Relaxed structures: F-43m CdS(110) on Pn-3m Cu2O(110)

1 cell of CdS(110) on 1 of Cu2O(110), with [1-10] along [001]; the film is strained by +2.3% and +2.3% in the plane and −2.4% along its normal. The learned potential PET-MAD placed the film on the substrate, for up to three pairs of terminations. DFT then relaxed up to 6 Å on each side of the interface, with the rest of the substrate held and the rest of the film rigid, and the same atoms of each slab alone.

The strained slab of F-43m CdS(110) alone (11 Cd and 11 S atoms), relaxed in r2SCAN+rVV10:
22
Lattice="4.2398 0 0 0 5.996 0 0 0 33.6" pbc="T T F"
S 2.313 0.735 6.595
Cd 0.193 1.843 7.209
Cd 2.312 5.241 8.619
S 0.191 3.813 8.756
S 2.31 0.804 10.709
Cd 0.19 2.243 10.789
S 0.189 3.84 12.753
Cd 2.309 5.281 12.754
S 2.309 0.842 14.775
Cd 0.189 2.283 14.777
S 0.189 3.84 16.798
Cd 2.309 5.281 16.799
S 2.309 0.842 18.82
Cd 0.189 2.283 18.821
S 0.189 3.84 20.842
Cd 2.309 5.281 20.843
Cd 0.19 2.243 22.807
S 2.31 0.804 22.89
S 0.192 3.811 24.843
Cd 2.313 5.241 24.98
Cd 0.193 1.84 26.39
S 2.313 0.73 27.005
